Relaxed surfaces of N7Mn2Fe5Au (R3m)

Miller indices refer to the conventional cell with roughly a = 3.1 Å, c = 61.4 Å. A slab's termination, or an adsorbate's site, needn't be the most stable one. Unless it was free, the lattice is the bulk crystal's, which may come from another functional.

A (0001) slab (2 Au, 10 Fe, 4 Mn and 14 N atoms), relaxed in r2SCAN with the first 16 atoms held:
30
Lattice="3.0807 0 0 0 5.4077 0 0 0 32.5039" pbc="T T F"
N 0 0.217 6.019
N 1.54 2.921 6.019
Mn 1.54 1.105 6.48
Mn 0 3.809 6.48
N 1.54 1.085 8.318
N 0 3.789 8.318
Fe 0 2.016 9.002
Fe 1.54 4.719 9.002
N 0 2.008 10.914
N 1.54 4.712 10.914
Fe 0 0.223 11.576
Fe 1.54 2.927 11.576
N 0 0.249 13.5
N 1.54 2.953 13.5
Fe 1.54 1.165 14.165
Fe 0 3.869 14.165
N 1.54 1.199 16.081
N 0 3.902 16.081
Fe 0 2.111 16.75
Fe 1.54 4.815 16.75
N 0 2.147 18.662
N 1.54 4.851 18.662
Fe 0 0.353 19.333
Fe 1.54 3.057 19.333
N 0 0.366 21.26
N 1.54 3.07 21.26
Mn 1.54 1.223 22.009
Mn 0 3.926 22.009
Au 0 2.114 24.129
Au 1.54 4.818 24.129

A (0001) slab with CO2H added as an adsorbate (4 Au, 1 C, 20 Fe, 1 H, 8 Mn, 28 N and 2 O atoms, net moment 0.3 μB), relaxed in r2SCAN with the first 32 atoms held:
64
Lattice="-6.1614 0 0 -3.0807 -5.4077 0 0 0 32.5039" pbc="T T F"
N -6.161 -5.191 6.019
N -3.081 -5.191 6.019
N -4.621 -2.487 6.019
N -1.54 -2.487 6.019
Mn -7.702 -4.303 6.48
Mn -4.621 -4.303 6.48
Mn -6.161 -1.599 6.48
Mn -3.081 -1.599 6.48
N -7.702 -4.322 8.318
N -4.621 -4.322 8.318
N -6.161 -1.618 8.318
N -3.081 -1.618 8.318
Fe -6.161 -3.392 9.002
Fe -3.081 -3.392 9.002
Fe -4.621 -0.688 9.002
Fe -1.54 -0.688 9.002
N -6.161 -3.399 10.914
N -3.081 -3.399 10.914
N -4.621 -0.695 10.914
N -1.54 -0.695 10.914
Fe -6.161 -5.185 11.576
Fe -3.081 -5.185 11.576
Fe -4.621 -2.481 11.576
Fe -1.54 -2.481 11.576
N -6.161 -5.158 13.5
N -3.081 -5.158 13.5
N -4.621 -2.454 13.5
N -1.54 -2.454 13.5
Fe -7.702 -4.242 14.165
Fe -4.621 -4.242 14.165
Fe -6.161 -1.538 14.165
Fe -3.081 -1.538 14.165
N -7.702 -4.213 16.082
N -4.622 -4.212 16.081
N -6.161 -1.509 16.083
N -3.082 -1.507 16.083
Fe -6.162 -3.298 16.749
Fe -3.081 -3.297 16.746
Fe -4.622 -0.595 16.756
Fe -1.54 -0.595 16.751
N -6.164 -3.264 18.662
N -3.078 -3.258 18.66
N -4.619 -0.565 18.669
N -1.542 -0.561 18.662
Fe -6.161 -5.053 19.332
Fe -3.08 -5.051 19.312
Fe -4.622 -2.36 19.345
Fe -1.54 -2.353 19.344
N -3.086 -5.039 21.237
N -6.149 -5.043 21.264
N -4.63 -2.383 21.269
N -1.537 -2.341 21.275
Mn -7.697 -4.194 22.027
Mn -4.609 -4.235 22.01
Mn -6.166 -1.46 22
Mn -3.087 -1.484 22.005
Au -3.081 -3.351 24.084
Au -6.149 -3.258 24.076
Au -4.692 -0.647 24.11
Au -1.52 -0.525 24.293
C -2.316 -0.722 26.238
O -3.514 -0.722 26.437
H -0.575 -0.804 26.975
O -1.49 -0.822 27.287

A (0001) slab with CO2H added as an adsorbate (4 Au, 1 C, 20 Fe, 1 H, 8 Mn, 28 N and 2 O atoms, net moment 0.5 μB), relaxed in r2SCAN with the first 32 atoms held:
64
Lattice="-6.1614 0 0 -3.0807 -5.4077 0 0 0 32.5039" pbc="T T F"
N -6.161 -5.191 6.019
N -3.081 -5.191 6.019
N -4.621 -2.487 6.019
N -1.54 -2.487 6.019
Mn -7.702 -4.303 6.48
Mn -4.621 -4.303 6.48
Mn -6.161 -1.599 6.48
Mn -3.081 -1.599 6.48
N -7.702 -4.322 8.318
N -4.621 -4.322 8.318
N -6.161 -1.618 8.318
N -3.081 -1.618 8.318
Fe -6.161 -3.392 9.002
Fe -3.081 -3.392 9.002
Fe -4.621 -0.688 9.002
Fe -1.54 -0.688 9.002
N -6.161 -3.399 10.914
N -3.081 -3.399 10.914
N -4.621 -0.695 10.914
N -1.54 -0.695 10.914
Fe -6.161 -5.185 11.576
Fe -3.081 -5.185 11.576
Fe -4.621 -2.481 11.576
Fe -1.54 -2.481 11.576
N -6.161 -5.158 13.5
N -3.081 -5.158 13.5
N -4.621 -2.454 13.5
N -1.54 -2.454 13.5
Fe -7.702 -4.242 14.165
Fe -4.621 -4.242 14.165
Fe -6.161 -1.538 14.165
Fe -3.081 -1.538 14.165
N -7.701 -4.212 16.082
N -4.621 -4.212 16.082
N -6.161 -1.507 16.081
N -3.081 -1.507 16.081
Fe -6.161 -3.298 16.749
Fe -3.08 -3.298 16.749
Fe -1.54 -0.594 16.75
Fe -4.621 -0.593 16.75
N -6.162 -3.262 18.659
N -3.079 -3.262 18.659
N -4.62 -0.553 18.665
N -1.54 -0.555 18.664
Fe -6.16 -5.052 19.337
Fe -3.08 -5.052 19.338
Fe -4.62 -2.348 19.313
Fe -1.539 -2.347 19.323
N -4.62 -2.369 21.232
N -1.539 -2.351 21.248
N -6.146 -5.041 21.265
N -3.094 -5.041 21.266
Mn -7.701 -4.176 22.004
Mn -4.62 -4.146 22.045
Mn -6.158 -1.502 22.002
Mn -3.082 -1.502 22.002
Au -1.539 -0.556 24.048
Au -6.14 -3.343 24.137
Au -3.101 -3.343 24.136
Au -4.62 -0.614 24.057
O -6.567 -3.081 26.329
O -2.675 -3.072 26.327
C -7.702 -3.03 26.861
H -7.702 -2.927 27.961

A (0001) slab with CO2H added as an adsorbate (4 Au, 1 C, 20 Fe, 1 H, 8 Mn, 28 N and 2 O atoms, net moment 0.6 μB), relaxed in r2SCAN with the first 32 atoms held:
64
Lattice="-6.1614 0 0 -3.0807 -5.4077 0 0 0 32.5039" pbc="T T F"
N -6.161 -5.191 6.019
N -3.081 -5.191 6.019
N -4.621 -2.487 6.019
N -1.54 -2.487 6.019
Mn -7.702 -4.303 6.48
Mn -4.621 -4.303 6.48
Mn -6.161 -1.599 6.48
Mn -3.081 -1.599 6.48
N -7.702 -4.322 8.318
N -4.621 -4.322 8.318
N -6.161 -1.618 8.318
N -3.081 -1.618 8.318
Fe -6.161 -3.392 9.002
Fe -3.081 -3.392 9.002
Fe -4.621 -0.688 9.002
Fe -1.54 -0.688 9.002
N -6.161 -3.399 10.914
N -3.081 -3.399 10.914
N -4.621 -0.695 10.914
N -1.54 -0.695 10.914
Fe -6.161 -5.185 11.576
Fe -3.081 -5.185 11.576
Fe -4.621 -2.481 11.576
Fe -1.54 -2.481 11.576
N -6.161 -5.158 13.5
N -3.081 -5.158 13.5
N -4.621 -2.454 13.5
N -1.54 -2.454 13.5
Fe -7.702 -4.242 14.165
Fe -4.621 -4.242 14.165
Fe -6.161 -1.538 14.165
Fe -3.081 -1.538 14.165
N -7.7 -4.206 16.082
N -4.622 -4.206 16.082
N -6.161 -1.505 16.082
N -3.08 -1.504 16.081
Fe -3.08 -3.294 16.75
Fe -4.621 -0.589 16.747
Fe -1.54 -0.589 16.747
Fe -6.161 -3.293 16.756
N -6.161 -3.256 18.672
N -3.08 -3.254 18.663
N -4.619 -0.548 18.66
N -1.541 -0.548 18.66
Fe -6.161 -5.049 19.342
Fe -3.08 -5.048 19.33
Fe -4.62 -2.337 19.326
Fe -1.541 -2.337 19.326
N -6.161 -5.101 21.27
N -3.08 -5.052 21.256
N -4.594 -2.326 21.252
N -1.565 -2.326 21.252
Mn -7.709 -4.188 22.003
Mn -4.612 -4.189 22.003
Mn -6.161 -1.487 21.995
Mn -3.079 -1.498 22.077
Au -6.162 -3.354 24.065
Au -3.081 -3.215 24.131
Au -1.556 -0.651 24.095
Au -4.604 -0.649 24.095
O -6.188 -0.48 26.058
O -3.09 -3.648 26.352
C -3.097 -4.833 26.752
H -3.094 -4.971 27.848

A (0001) slab (4 Au, 20 Fe, 8 Mn and 28 N atoms), relaxed in r2SCAN with the first 32 atoms held:
60
Lattice="-6.1614 0 0 -3.0807 -5.4077 0 0 0 32.5039" pbc="T T F"
N -6.161 -5.191 6.019
N -3.081 -5.191 6.019
N -4.621 -2.487 6.019
N -1.54 -2.487 6.019
Mn -7.702 -4.303 6.48
Mn -4.621 -4.303 6.48
Mn -6.161 -1.599 6.48
Mn -3.081 -1.599 6.48
N -7.702 -4.322 8.318
N -4.621 -4.322 8.318
N -6.161 -1.618 8.318
N -3.081 -1.618 8.318
Fe -6.161 -3.392 9.002
Fe -3.081 -3.392 9.002
Fe -4.621 -0.688 9.002
Fe -1.54 -0.688 9.002
N -6.161 -3.399 10.914
N -3.081 -3.399 10.914
N -4.621 -0.695 10.914
N -1.54 -0.695 10.914
Fe -6.161 -5.185 11.576
Fe -3.081 -5.185 11.576
Fe -4.621 -2.481 11.576
Fe -1.54 -2.481 11.576
N -6.161 -5.158 13.5
N -3.081 -5.158 13.5
N -4.621 -2.454 13.5
N -1.54 -2.454 13.5
Fe -7.702 -4.242 14.165
Fe -4.621 -4.242 14.165
Fe -6.161 -1.538 14.165
Fe -3.081 -1.538 14.165
N -7.701 -4.211 16.081
N -4.621 -4.212 16.081
N -6.161 -1.508 16.08
N -3.08 -1.508 16.08
Fe -6.161 -3.299 16.75
Fe -3.08 -3.299 16.75
Fe -4.621 -0.595 16.748
Fe -1.54 -0.595 16.748
N -6.16 -3.266 18.66
N -3.08 -3.266 18.66
N -4.62 -0.561 18.659
N -1.54 -0.561 18.659
Fe -6.16 -5.06 19.332
Fe -3.08 -5.06 19.332
Fe -4.62 -2.355 19.33
Fe -1.539 -2.355 19.33
N -6.159 -5.045 21.257
N -3.081 -5.046 21.257
N -4.62 -2.346 21.255
N -1.539 -2.346 21.254
Mn -7.701 -4.192 22.006
Mn -4.62 -4.191 22.006
Mn -6.16 -1.49 22.003
Mn -3.08 -1.49 22.003
Au -6.163 -3.306 24.128
Au -3.078 -3.306 24.127
Au -4.62 -0.608 24.126
Au -1.539 -0.602 24.127
